Relaxed surfaces of Hf3TeC (Cmcm)

Miller indices refer to the conventional cell with roughly a = 3.5 Å, b = 11.8 Å, c = 8.8 Å. A slab's termination, or an adsorbate's site, needn't be the most stable one. Unless it was free, the lattice is the bulk crystal's, which may come from another functional.

A (130) slab (8 C, 24 Hf and 8 Te atoms), relaxed in r2SCAN:
40
Lattice="7.9 0 0 0 8.7795 0 0 0 23.9746" pbc="T T F"
Te 2.212 6.585 7.212
Te 0.854 2.195 7.6
Hf 5.011 6.585 7.821
Hf 7.58 4.935 7.949
Hf 7.58 8.235 7.949
C 5.458 4.391 8.111
C 5.458 8.778 8.111
Hf 3.289 0.531 8.527
Hf 5.868 2.195 8.471
Hf 3.289 3.859 8.527
Te 0.004 6.585 10.186
Hf 2.862 6.585 10.217
Hf 5.507 4.883 10.422
Hf 5.507 8.286 10.422
C 3.287 4.405 10.732
C 3.287 8.764 10.732
Hf 1.1 0.498 11.008
Hf 1.1 3.892 11.008
Hf 3.734 2.195 11.054
Te 6.678 2.195 11.151
Te 5.583 6.585 12.824
Hf 0.628 6.585 12.921
Hf 3.261 4.888 12.967
Hf 3.261 8.282 12.967
C 1.075 0.016 13.242
C 1.075 4.374 13.242
Hf 6.755 0.493 13.553
Hf 6.755 3.896 13.553
Hf 1.5 2.195 13.758
Te 4.357 2.195 13.788
Hf 1.073 4.92 15.447
Hf 1.073 8.249 15.447
Hf 6.394 6.585 15.503
C 6.803 0.001 15.864
C 6.803 4.388 15.864
Hf 4.682 0.545 16.026
Hf 4.682 3.845 16.026
Hf 7.251 2.195 16.154
Te 3.507 6.585 16.374
Te 2.15 2.195 16.763

A (010) slab (12 C, 36 Hf and 12 Te atoms), relaxed in r2SCAN with the first 32 atoms held:
60
Lattice="6.9422 0 0 0 8.7795 0 0 0 32.8244" pbc="T T F"
Hf 1.736 0.466 12.048
Hf 5.207 0.466 12.048
Hf 1.736 3.924 12.048
Hf 5.207 3.924 12.048
Te 1.736 6.585 13.441
Te 5.207 6.585 13.441
Te 0 2.195 13.688
Te 3.471 2.195 13.688
Hf 0 4.856 15.081
Hf 3.471 4.856 15.081
Hf 0 8.314 15.081
Hf 3.471 8.314 15.081
Hf 1.736 2.195 15.999
Hf 5.207 2.195 15.999
C 1.736 0 16.535
C 5.207 0 16.535
C 1.736 4.39 16.535
C 5.207 4.39 16.535
Hf 1.736 6.585 17.071
Hf 5.207 6.585 17.071
Hf 0 0.466 17.99
Hf 3.471 0.466 17.99
Hf 0 3.924 17.99
Hf 3.471 3.924 17.99
Te 0 6.585 19.383
Te 3.471 6.585 19.383
Te 1.736 2.195 19.629
Te 5.207 2.195 19.629
Hf 1.736 4.856 21.023
Hf 5.207 4.856 21.023
Hf 1.736 8.314 21.023
Hf 5.207 8.314 21.023
Te 0 6.585 7.465
Te 1.729 2.195 7.747
Te 5.213 2.195 7.747
Hf 1.721 4.872 9.207
Hf 5.221 4.873 9.207
Hf 1.721 8.297 9.207
Hf 5.221 8.297 9.207
Hf 0 2.195 10.029
Hf 3.471 2.195 10.013
C 0 0 10.56
C 3.471 0.017 10.559
C 0 4.389 10.56
C 3.471 4.373 10.559
Hf 3.471 6.585 11.096
Hf 0 6.585 11.159
Hf 0.018 2.195 21.955
Hf 3.453 2.195 21.955
C 0.005 4.412 22.505
C 3.466 4.413 22.505
C 0.005 8.757 22.505
C 3.466 8.757 22.505
Hf 3.55 6.585 23.093
Hf 6.864 6.585 23.093
Hf 1.735 0.496 23.84
Hf 5.206 0.505 23.814
Hf 1.735 3.894 23.84
Hf 5.206 3.885 23.814
Te 1.735 6.585 25.368

A (011) slab (6 C, 18 Hf and 6 Te atoms), relaxed in r2SCAN:
30
Lattice="3.4711 0 0 0 14.7745 0 0 0 24.9548" pbc="T T F"
Hf 0 13.694 7.474
Hf 1.736 11.346 7.641
Te 1.736 1.027 8.61
Hf 0 3.5 8.782
Te 1.736 8.605 8.798
C 0 12.09 8.942
C 1.736 4.907 9.045
Hf 0 6.317 9.661
Hf 1.736 13.095 10.062
Hf 0 10.377 10.377
Hf 0 1.355 11.151
Hf 1.736 4.017 11.231
Hf 1.736 8.124 12.006
Te 0 13.293 12.37
C 1.736 2.17 12.477
C 0 9.557 12.477
Te 0 5.822 12.585
Hf 1.736 10.99 12.949
Hf 1.736 0.324 13.724
Hf 0 2.985 13.804
Hf 0 8.738 14.578
Hf 1.736 6.02 14.893
Hf 0 12.798 15.294
C 1.736 14.208 15.91
C 0 7.025 16.013
Hf 0 0.84 16.173
Te 1.736 10.509 16.157
Te 1.736 3.313 16.345
Hf 1.736 7.769 17.314
Hf 0 5.421 17.481

A (112) slab (16 C, 48 Hf and 16 Te atoms), relaxed in r2SCAN:
80
Lattice="11.1926 0 0 -2.1529 12.1909 0 0 0 25.6159" pbc="T T F"
Te 3.854 4.741 7.534
Te -0.525 3.53 7.783
Te -1.406 10.149 7.889
C 3.47 1.004 8.103
C 7.75 6.524 8.065
Hf 2.038 2.42 8.431
Hf 0.743 8.274 8.385
Hf 3.95 7.439 8.828
Hf 5.089 2.077 8.893
Hf 9.65 6.213 8.904
Hf 7.25 8.356 8.885
Hf 10.602 0.498 8.985
Hf 8.155 2.412 8.955
Hf 6.367 5.34 9.083
Te 2.972 10.107 9.099
Hf 5.394 11.729 9.087
Hf 1.568 5.646 9.405
Hf 0.528 11.806 9.419
C 1.215 1.23 10.139
C 5.733 7.262 10.141
C 6.793 1.215 10.247
C 0.13 7.276 10.175
Hf -1.277 8.929 10.801
Te 7.574 10.644 10.763
Hf -0.154 2.921 10.87
Te 8.61 4.514 10.861
Hf 1.93 8.196 11.293
Hf 3.049 2.049 11.368
Hf 5.074 9.129 11.363
Hf 5.421 0.033 11.539
Hf 6.172 2.994 11.556
Hf 4.36 6.135 11.581
Hf 8.607 1.001 11.663
Hf 7.462 7.055 11.69
Te 2.012 4.606 12.05
Hf 0.554 0.182 12.097
Hf -0.497 6.251 12.052
Te 0.848 10.703 12.125
C 3.665 7.953 12.747
C 10.342 1.852 12.827
C 9.242 7.892 12.789
C 4.726 1.791 12.869
Hf 7.837 9.562 13.519
Te 5.39 11.232 13.491
Hf 8.888 3.493 13.564
Te 6.379 5.138 13.566
Hf 0.929 2.689 13.926
Hf 4.031 3.609 14.034
Hf -0.216 8.743 13.953
Hf 2.219 6.75 14.06
Hf 2.97 9.711 14.076
Hf 5.342 7.695 14.248
Hf 3.317 0.615 14.253
Hf 6.461 1.548 14.322
Hf 8.545 6.824 14.746
Hf 9.668 0.815 14.815
Te -0.219 5.23 14.755
Te -1.336 11.291 14.853
C 8.261 2.468 15.441
C 1.598 8.529 15.369
C 2.658 2.482 15.475
C 7.176 8.514 15.477
Hf 6.823 4.098 16.211
Hf 5.711 10.129 16.196
Hf 2.024 4.404 16.533
Hf 0.844 10.206 16.528
Te 3.266 11.828 16.516
Hf 8.981 9.246 16.631
Hf 1.141 1.389 16.731
Hf 9.933 3.531 16.712
Hf 0.236 7.332 16.661
Hf 3.302 7.667 16.723
Hf 4.441 2.305 16.788
Hf 7.648 1.47 17.23
Hf 6.353 7.324 17.184
C 4.921 8.74 17.512
C 0.641 3.22 17.551
Te 7.644 11.786 17.727
Te 8.916 6.214 17.833
Te 4.537 5.003 18.082

A (023) slab (8 C, 24 Hf and 8 Te atoms), relaxed in r2SCAN with the first 13 atoms held:
40
Lattice="3.4711 0 0 1.7355 19.8693 0 0 0 26.3402" pbc="T T F"
Te 3.471 6.915 11.147
C 1.736 3.39 11.857
Te 1.736 19.735 12.568
Hf 3.471 10.171 12.751
Hf 3.471 4.489 12.918
Hf 3.471 14.48 12.945
C 1.736 15.99 13.17
Hf 1.736 7.622 13.422
Hf 3.471 17.5 13.395
Hf 1.736 1.94 13.59
Te 1.736 12.245 13.772
C 3.471 8.72 14.483
Te 1.736 5.196 15.194
Hf 1.736 19.15 7.577
Hf 3.471 3.924 7.901
C 1.736 5.4 7.855
Hf 3.471 16.892 8.167
Te 1.736 1.518 8.336
Hf 3.471 6.817 8.26
C 1.736 17.87 9.315
Te 3.471 14.351 9.785
Hf 1.736 4.88 10.178
Hf 1.736 9.2 10.301
Hf 3.471 19.009 10.297
C 3.471 10.692 10.472
Hf 3.471 2.287 10.753
Hf 1.736 12.156 10.849
Hf 1.736 16.396 10.974
Hf 1.736 15.569 15.395
Hf 1.736 19.753 15.496
Hf 1.736 9.878 15.576
C 1.736 1.377 15.88
Hf 3.471 2.82 15.881
Hf 3.471 12.928 15.904
Hf 3.471 7.465 16.21
Te 3.471 17.535 16.651
C 1.736 14.002 17.01
Te 3.471 9.786 18.008
Hf 3.471 14.709 18.2
Hf 1.736 12.19 18.332

A (043) slab (10 C, 30 Hf and 10 Te atoms), relaxed in r2SCAN with the first 20 atoms held:
50
Lattice="3.4711 0 0 1.7355 25.0206 0 0 0 26.4227" pbc="T T F"
Hf 1.736 21.729 11.291
Te 3.471 19.348 11.372
Hf 1.736 4.676 11.67
Hf 3.471 7.307 11.835
C 3.471 23.092 11.98
Hf 1.736 13.856 12.125
Hf 3.471 16.488 12.289
Te 1.736 1.816 12.587
Hf 1.736 24.455 12.668
C 3.471 5.385 13.022
Hf 3.471 11.335 13.376
Te 1.736 8.954 13.457
Hf 1.736 19.302 13.754
Hf 3.471 21.934 13.919
C 1.736 12.698 14.064
Hf 3.471 3.462 14.209
Hf 1.736 6.094 14.374
Te 1.736 16.442 14.672
Hf 3.471 14.061 14.753
C 3.471 20.011 15.107
Hf 3.471 0.465 7.63
Hf 1.736 2.802 7.683
C 1.736 1.093 8.983
Te 3.471 4.728 9.118
Hf 1.736 7.164 9.381
Hf 3.471 15.206 9.594
C 3.471 8.539 9.834
Hf 1.736 17.547 9.802
Hf 3.471 24.159 10.018
Hf 3.471 1.887 10.227
Te 3.471 12.274 10.347
Hf 1.736 9.824 10.671
C 1.736 15.747 10.983
Hf 1.736 0.947 15.364
Te 1.736 23.537 15.649
Hf 3.471 8.907 15.835
Hf 1.736 11.618 16.031
C 3.471 2.215 16.209
Hf 3.471 18.06 16.29
Hf 1.736 20.642 16.429
Hf 1.736 3.584 16.663
Te 3.471 6.01 16.894
C 1.736 9.68 17.127
Hf 1.736 15.447 17.4
Te 3.471 13.084 17.908
C 3.471 16.753 18.245
Hf 1.736 7.886 18.334
Hf 3.471 10.209 18.544
Hf 1.736 18.078 18.759
Te 3.471 20.447 18.8

A (001) slab (8 C, 24 Hf and 8 Te atoms), relaxed in r2SCAN:
40
Lattice="3.4711 0 0 0 11.883 0 0 0 32.559" pbc="T T F"
Te 1.736 2.856 7.486
Hf 0 0.525 7.704
Hf 1.736 10.456 9.195
Hf 0 4.452 9.298
C 1.736 5.953 9.571
C 0 0.027 9.78
Hf 0 7.336 10.076
Hf 1.736 1.457 10.198
Te 1.736 8.992 11.83
Te 0 3.114 11.904
Hf 1.736 5.44 11.865
Hf 0 11.305 11.914
Hf 1.736 1.432 13.611
Hf 0 7.434 13.632
C 1.736 5.96 14.056
C 0 11.874 14.107
Hf 0 4.519 14.533
Hf 1.736 10.417 14.566
Te 1.736 2.855 16.247
Hf 0 0.541 16.296
Hf 1.736 6.482 16.263
Te 0 8.797 16.312
Hf 0 4.476 17.993
Hf 1.736 10.46 18.026
C 0 0.018 18.503
C 1.736 5.932 18.452
Hf 1.736 1.493 18.927
Hf 0 7.374 18.948
Hf 1.736 5.364 20.645
Te 0 3.051 20.729
Te 1.736 9.056 20.655
Hf 0 11.382 20.694
Hf 0 7.398 22.361
Hf 1.736 1.395 22.483
C 1.736 5.968 22.779
C 0 0.011 22.988
Hf 1.736 10.394 23.261
Hf 0 4.514 23.364
Hf 1.736 6.467 24.855
Te 0 8.797 25.073

A (131) slab (20 C, 60 Hf and 20 Te atoms), relaxed in r2SCAN:
100
Lattice="9.4408 0 0 -3.8287 15.3291 0 0 0 27.5114" pbc="T T F"
Te 1.21 5.205 7.489
Te -0.822 12.765 7.712
C 0.12 0.625 7.829
Hf -0.092 2.607 8.239
Hf -1.981 10.062 8.234
Hf 2.03 0.131 8.501
Te 5.567 4.818 8.539
Hf 0.097 7.939 8.472
Te 3.594 12.422 8.494
C 4.007 1.157 8.744
Hf 3.176 6.811 8.787
C 2.123 8.728 8.82
Hf 1.232 14.532 8.768
Hf 1.013 10.747 9.021
Hf 6.02 2.061 9.142
Hf 2.937 3.131 9.066
Hf 4.153 9.675 9.116
Hf 4.476 15.267 9.381
Hf 6.43 7.565 9.577
C 8.103 2.111 10.02
C 6.203 9.755 10.039
Hf 6.037 11.923 10.517
Hf 7.951 4.305 10.576
Hf -1.144 9.78 11.02
Hf 3.849 1.025 11.111
Hf 0.754 2.176 11.059
Te -0.479 6.935 11.051
Hf 1.945 8.696 11.13
Te -2.483 14.594 11.066
C 2.807 3.079 11.311
C 0.884 10.756 11.268
Te 2.357 14.481 11.326
Te 4.253 6.808 11.378
Hf 2.944 11.697 11.427
Hf -0.214 12.761 11.378
Hf 4.854 4.03 11.453
Hf 1.72 5.086 11.467
Hf 7.074 1.858 12.087
Hf 5.158 9.508 12.081
C 6.874 4.104 12.53
C 4.949 11.765 12.493
Hf 6.72 6.35 12.998
Hf 4.779 14.002 12.986
Hf -0.503 4.163 13.526
Hf -2.423 11.843 13.464
Hf 2.625 3.075 13.595
Hf 0.72 10.757 13.556
Te 0.141 1.349 13.678
Te -1.762 9.023 13.664
C -0.39 12.765 13.722
Te 4.833 1.182 13.833
C 1.535 5.096 13.79
Te 2.907 8.838 13.848
Hf -1.48 14.786 13.917
Hf 3.569 6.018 14.048
Hf 0.425 7.103 13.955
Hf 1.648 13.697 13.985
Hf 5.807 3.858 14.525
Hf 3.866 11.51 14.514
C 5.637 6.096 15.018
C 3.712 13.756 14.981
Hf 7.341 0.674 15.424
Hf 5.428 8.353 15.43
Hf -0.575 12.775 16.044
Hf 1.359 5.099 16.133
Hf 7.642 6.164 16.085
Te 6.333 11.053 16.133
Hf 5.732 13.83 16.058
Te 8.229 3.38 16.185
C 0.261 7.105 16.243
C -1.662 14.782 16.2
Hf 1.125 1.507 16.4
Te 3.628 3.267 16.446
Hf -0.799 9.165 16.381
Hf 4.22 0.355 16.453
Hf 2.29 8.081 16.492
Te 1.624 10.926 16.461
Hf 2.636 13.556 16.935
Hf 4.549 5.937 16.995
C 6.312 0.42 17.492
C 4.383 8.106 17.472
Hf 4.156 10.296 17.934
Hf 6.11 2.593 18.13
Hf 8.395 0.471 18.369
Hf 6.434 8.186 18.395
Hf -1.791 14.73 18.445
Hf 0.132 7.113 18.49
Hf -0.086 3.328 18.743
C -0.978 9.133 18.691
Hf -2.031 11.049 18.724
C 0.967 1.374 18.768
Hf 2.944 2.4 19.011
Te 6.993 5.439 19.017
Hf 1.049 9.921 19.04
Te 5.019 13.042 18.972
Hf 3.127 7.799 19.278
Hf 1.237 15.253 19.273
C 4.854 1.906 19.682
Te 1.967 5.096 19.799
Te -0.064 12.656 20.022

A (043) slab (10 C, 30 Hf and 10 Te atoms), relaxed in r2SCAN with the first 20 atoms held:
50
Lattice="3.4711 0 0 1.7355 25.0206 0 0 0 26.4227" pbc="T T F"
C 1.736 1.152 11.316
Hf 1.736 7.102 11.67
Te 3.471 4.721 11.751
Hf 3.471 15.07 12.048
Hf 1.736 17.701 12.213
C 3.471 8.465 12.358
Hf 3.471 24.25 12.503
Hf 3.471 1.861 12.668
Hf 1.736 9.828 13.047
Te 3.471 12.21 12.966
C 1.736 15.779 13.401
Te 3.471 19.348 13.835
Hf 1.736 21.729 13.754
Hf 1.736 4.676 14.133
Hf 3.471 7.307 14.298
C 3.471 23.092 14.443
Hf 1.736 13.856 14.588
Hf 3.471 16.488 14.753
Te 1.736 1.816 15.051
Hf 1.736 24.455 15.132
Hf 3.471 2.974 7.761
Hf 1.736 10.939 7.892
C 1.736 4.309 8.127
Hf 3.471 13.268 8.09
Te 1.736 8.031 8.571
Hf 3.471 5.629 8.985
C 3.471 11.478 9.3
Te 1.736 15.158 9.521
Hf 3.471 17.587 9.761
Hf 3.471 0.595 10
Hf 1.736 3.113 10.163
C 1.736 18.957 10.22
Hf 3.471 9.546 10.396
Hf 1.736 12.254 10.591
Te 1.736 22.677 10.73
Hf 3.471 20.236 11.06
C 3.471 5.414 15.441
Hf 3.471 11.326 15.741
Te 1.736 8.883 16.079
Hf 1.736 19.233 16.207
Hf 3.471 21.948 16.364
Hf 3.471 3.615 16.628
C 1.736 12.607 16.584
Hf 1.736 5.959 16.831
Hf 3.471 13.973 17.044
Te 1.736 16.396 17.307
C 3.471 20.042 17.481
Te 1.736 23.575 17.985
Hf 3.471 18.302 18.744
Hf 1.736 20.673 18.829

A (012) slab (10 C, 30 Hf and 10 Te atoms), relaxed in r2SCAN:
50
Lattice="3.4711 0 0 0 25.3357 0 0 0 25.209" pbc="T T F"
Te 0 0.836 7.58
Hf 1.736 8.177 7.577
C 0 9.29 8.326
Hf 1.736 16.265 8.536
Hf 1.736 2.869 8.635
C 0 22.57 8.617
Hf 1.736 21.134 8.724
Te 1.736 5.762 8.944
Hf 1.736 24.089 8.864
Te 0 18.638 9.117
Hf 1.736 10.393 9.376
Hf 0 13.979 9.363
Hf 0 7.845 10.351
C 1.736 15.133 10.382
Hf 0 1.133 10.65
C 1.736 2.643 10.749
Hf 0 4.239 10.825
Hf 0 22.264 10.962
Hf 0 16.407 11.195
Te 0 11.768 11.35
Hf 1.736 19.655 11.512
Te 1.736 24.376 11.812
Hf 1.736 13.912 12.247
Hf 1.736 9.608 12.465
C 0 8.104 12.605
C 0 20.772 12.605
Hf 1.736 6.6 12.744
Hf 1.736 2.296 12.963
Te 1.736 17.168 13.398
Hf 1.736 21.889 13.697
Te 0 4.44 13.859
Hf 0 25.137 14.014
Hf 0 19.28 14.247
Hf 0 11.97 14.384
C 1.736 13.565 14.46
Hf 0 15.076 14.559
C 1.736 1.076 14.827
Hf 0 8.364 14.858
Hf 0 2.229 15.846
Hf 1.736 5.815 15.833
Te 0 22.906 16.092
Te 1.736 10.447 16.265
Hf 1.736 17.455 16.345
Hf 1.736 20.41 16.485
Hf 1.736 13.34 16.574
C 0 18.975 16.592
Hf 1.736 25.28 16.673
C 0 6.919 16.883
Hf 1.736 8.032 17.632
Te 0 15.372 17.629

A (021) slab (6 C, 18 Hf and 6 Te atoms), relaxed in r2SCAN with the first 14 atoms held:
30
Lattice="3.4711 0 0 1.7355 10.601 0 0 0 30.0991" pbc="T T F"
Hf 1.736 2.595 12.421
Hf 1.736 7.861 12.369
Te 3.471 10.212 12.758
Hf 3.471 5.143 13.1
C 3.471 3.024 13.886
Hf 3.471 0.906 14.672
Te 1.736 6.438 15.014
Hf 1.736 3.454 15.351
Hf 3.471 8.789 15.403
C 1.736 9.99 16.346
Hf 1.736 0.59 17.29
Hf 3.471 5.925 17.341
Te 3.471 2.941 17.678
Hf 1.736 8.473 18.02
Hf 1.736 9.856 7.627
Hf 1.736 1.543 8.139
C 3.471 10.217 9.073
Hf 3.471 8.112 9.717
Te 3.471 3.124 9.938
Hf 3.471 0.149 10.451
Hf 1.736 5.486 10.559
C 3.471 6.665 11.413
C 1.736 6.333 18.814
Hf 1.736 4.194 19.568
Te 3.471 9.654 20.061
Hf 3.471 1.46 20.175
Hf 3.471 6.693 20.242
C 1.736 2.565 21.263
Hf 3.471 3.78 22.012
Te 1.736 6.094 22.558

A (023) slab (16 C, 48 Hf and 16 Te atoms), relaxed in r2SCAN:
80
Lattice="6.9422 0 0 1.7355 19.8693 0 0 0 25.5013" pbc="T T F"
C 1.732 18.267 7.941
Te 3.476 14.366 7.984
Te 6.936 14.365 7.981
Hf 1.728 4.565 8.396
Hf 5.214 4.563 8.395
Hf 3.453 19.113 8.726
Hf 6.957 19.116 8.728
Hf 1.739 9.333 8.886
Hf 5.203 9.332 8.888
C 3.47 10.754 8.864
C 6.943 10.751 8.865
Hf 1.735 16.448 9.036
Te 3.471 6.868 9.084
Hf 5.205 16.401 9.128
Hf 3.475 2.243 9.157
Hf 6.94 2.233 9.154
Te 6.942 6.876 9.151
Hf 1.736 12.271 9.179
Hf 5.206 12.261 9.178
C 1.728 3.378 10.182
C 5.215 3.383 10.185
Hf 3.459 14.435 11.048
Hf 6.954 14.437 11.047
Te 1.734 19.782 11.044
Te 5.208 19.785 11.018
Hf 3.47 4.589 11.067
Hf 6.943 4.598 11.081
Hf 3.472 10.325 11.203
Hf 6.94 10.323 11.203
C 1.736 15.971 11.274
C 5.207 15.962 11.275
Hf 3.467 17.428 11.532
Hf 6.946 17.427 11.542
Hf 1.74 7.686 11.592
Hf 5.203 7.685 11.593
Hf 1.74 2.091 12.002
Hf 5.202 2.09 12.012
Te 1.734 12.363 12.169
Te 5.208 12.372 12.164
C 6.943 8.717 12.747
C 3.471 8.723 12.754
Te 1.737 5.078 13.332
Te 5.206 5.069 13.337
Hf 1.731 15.35 13.5
Hf 5.211 15.35 13.489
Hf 1.732 9.755 13.909
Hf 5.21 9.756 13.908
Hf 0.004 0.012 13.969
Hf 3.467 0.014 13.96
C 1.735 1.47 14.227
C 5.207 1.478 14.226
Hf 3.473 7.118 14.298
Hf 6.941 7.116 14.299
Hf 3.47 12.843 14.421
Hf 6.943 12.852 14.434
Hf 3.46 3.004 14.454
Hf 6.955 3.005 14.453
Te 3.472 17.528 14.457
Te 6.941 17.525 14.483
C 1.743 14.063 15.319
C 5.198 14.058 15.316
Hf 1.735 5.17 16.323
Hf 5.207 5.18 16.324
Hf 3.473 15.208 16.347
Hf 6.938 15.198 16.344
Hf 5.209 1.04 16.373
Te 3.471 10.564 16.35
Te 6.942 10.573 16.417
Hf 1.736 0.992 16.465
C 3.47 6.69 16.636
C 6.943 6.687 16.637
Hf 1.732 8.107 16.615
Hf 5.21 8.109 16.613
Hf 1.754 18.197 16.776
Hf 5.191 18.194 16.774
Hf 1.743 12.876 17.105
Hf 5.199 12.878 17.107
Te 3.477 3.076 17.52
Te 6.938 3.075 17.518
C 3.474 19.043 17.56
